Relaxed structures: Fm-3m ZrC(100) on Pm-3m LaCd(110)

6 cells of ZrC(100) on 3 of LaCd(110), with [011] along [1-11]; the film is strained by +1.7% and −4.2% in the plane and +0.6% along its normal. The learned potential PET-MAD placed the film on the substrate, for up to three pairs of terminations. DFT then relaxed up to 6 Å on each side of the interface, with the rest of the substrate held and the rest of the film rigid, and the same atoms of each slab alone.

The interface (30 C, 15 Cd, 15 La and 30 Zr atoms), relaxed in r2SCAN+rVV10:
90
Lattice="3.9053 5.5229 0 -7.8105 5.5229 0 0 0 36" pbc="T T F"
La -3.907 5.519 6.518
La -0.002 5.519 6.518
La 3.904 5.519 6.518
Cd -1.95 2.761 6.685
Cd -5.855 8.284 6.685
Cd -1.95 8.284 6.685
Cd -5.855 5.526 9.168
Cd -1.95 5.526 9.168
Cd 1.956 5.526 9.168
La -0.003 2.76 9.36
La -3.908 8.283 9.36
La -0.003 8.283 9.36
La 0 0 12.039
Cd -1.953 2.761 12.039
Cd 1.953 2.761 12.039
La -3.905 5.523 12.039
La 0 5.523 12.039
Cd -1.953 8.284 12.039
Cd -1.946 5.667 14.543
Cd 1.784 5.611 14.763
Cd -5.702 5.666 14.758
La -3.899 2.882 14.864
La -0.038 2.771 14.963
La -3.875 8.487 14.962
La -0.002 0.11 17.402
La -0.462 5.016 17.36
La -3.457 6.259 17.362
Cd -2.508 2.35 17.731
Cd -1.4 8.912 17.731
Cd 1.946 2.874 17.78
C 0 0.115 19.943
C -0.635 4.734 19.975
C -3.272 6.54 19.976
C -2.601 1.957 20.076
Zr -0.319 2.434 20.132
C 1.952 2.876 20.106
C -5.21 3.795 20.076
Zr -3.587 8.842 20.133
Zr -2.929 4.253 20.162
Zr 1.63 5.188 20.157
Zr -5.537 6.088 20.158
Zr -0.977 7.022 20.163
C -0.325 2.418 22.389
Zr 1.952 2.877 22.446
C -2.924 4.259 22.401
C 1.632 5.181 22.395
C -5.539 6.095 22.395
C -0.983 7.017 22.401
C -3.581 8.858 22.389
Zr -0.001 0.115 22.463
Zr -2.597 1.962 22.454
Zr -5.215 3.791 22.454
Zr -0.652 4.719 22.461
Zr -3.255 6.557 22.461
C -0.001 0.115 24.792
C -2.604 1.956 24.792
Zr -0.326 2.417 24.792
C 1.952 2.877 24.792
C -5.208 3.797 24.792
Zr -2.93 4.258 24.792
C -0.652 4.718 24.792
Zr 1.627 5.178 24.792
Zr -5.533 6.099 24.792
C -3.255 6.559 24.792
Zr -0.977 7.019 24.792
Zr -3.58 8.86 24.792
Zr -0.002 0.117 27.121
Zr -2.606 1.958 27.121
Zr 1.95 2.878 27.121
Zr -5.21 3.799 27.121
Zr -0.653 4.719 27.121
Zr -3.257 6.56 27.121
C -0.329 2.416 27.16
C -2.933 4.257 27.16
C 1.623 5.178 27.16
C -5.537 6.098 27.16
C -0.98 7.019 27.16
C -3.584 8.86 27.16
Zr -0.329 2.416 29.428
Zr -2.933 4.257 29.428
Zr 1.624 5.178 29.428
Zr -5.536 6.098 29.428
Zr -0.98 7.019 29.428
Zr -3.583 8.86 29.428
C -0.001 0.114 29.506
C -2.605 1.955 29.506
C 1.951 2.876 29.506
C -5.208 3.796 29.506
C -0.652 4.717 29.506
C -3.256 6.558 29.506

The strained slab of Fm-3m ZrC(100) alone (30 C and 30 Zr atoms), relaxed in r2SCAN+rVV10:
60
Lattice="3.9053 5.5229 0 -7.8105 5.5229 0 0 0 23.04" pbc="T T F"
C 0.006 0.12 6.822
C -2.598 1.961 6.822
C 1.959 2.881 6.822
C -5.201 3.802 6.822
C -0.645 4.722 6.822
C -3.248 6.563 6.822
Zr -0.32 2.421 6.872
Zr -2.924 4.262 6.872
Zr 1.633 5.182 6.872
Zr -5.527 6.103 6.872
Zr -0.971 7.023 6.872
Zr -3.574 8.864 6.872
C -0.32 2.421 9.142
C -2.923 4.262 9.142
C 1.633 5.183 9.142
C -5.527 6.103 9.142
C -0.971 7.024 9.142
C -3.574 8.864 9.142
Zr 0.006 0.12 9.166
Zr -2.598 1.961 9.166
Zr 1.958 2.881 9.166
Zr -5.202 3.802 9.166
Zr -0.645 4.722 9.166
Zr -3.249 6.563 9.166
C 0.005 0.12 11.521
C -2.598 1.961 11.521
Zr -0.32 2.421 11.521
C 1.958 2.881 11.521
C -5.202 3.802 11.521
Zr -2.924 4.262 11.521
C -0.645 4.723 11.521
Zr 1.633 5.183 11.521
Zr -5.527 6.103 11.521
C -3.249 6.563 11.521
Zr -0.971 7.024 11.521
Zr -3.574 8.865 11.521
Zr 0.004 0.122 13.85
Zr -2.6 1.963 13.85
Zr 1.956 2.883 13.85
Zr -5.203 3.804 13.85
Zr -0.647 4.724 13.85
Zr -3.251 6.565 13.85
C -0.323 2.421 13.889
C -2.927 4.262 13.889
C 1.629 5.182 13.889
C -5.53 6.103 13.889
C -0.974 7.023 13.889
C -3.578 8.864 13.889
C 0.005 0.119 16.235
C -2.599 1.96 16.235
Zr -0.323 2.421 16.157
C 1.958 2.881 16.235
C -5.202 3.801 16.235
Zr -2.926 4.262 16.157
C -0.646 4.722 16.235
Zr 1.63 5.182 16.157
Zr -5.53 6.103 16.157
C -3.249 6.563 16.235
Zr -0.974 7.023 16.157
Zr -3.577 8.864 16.157
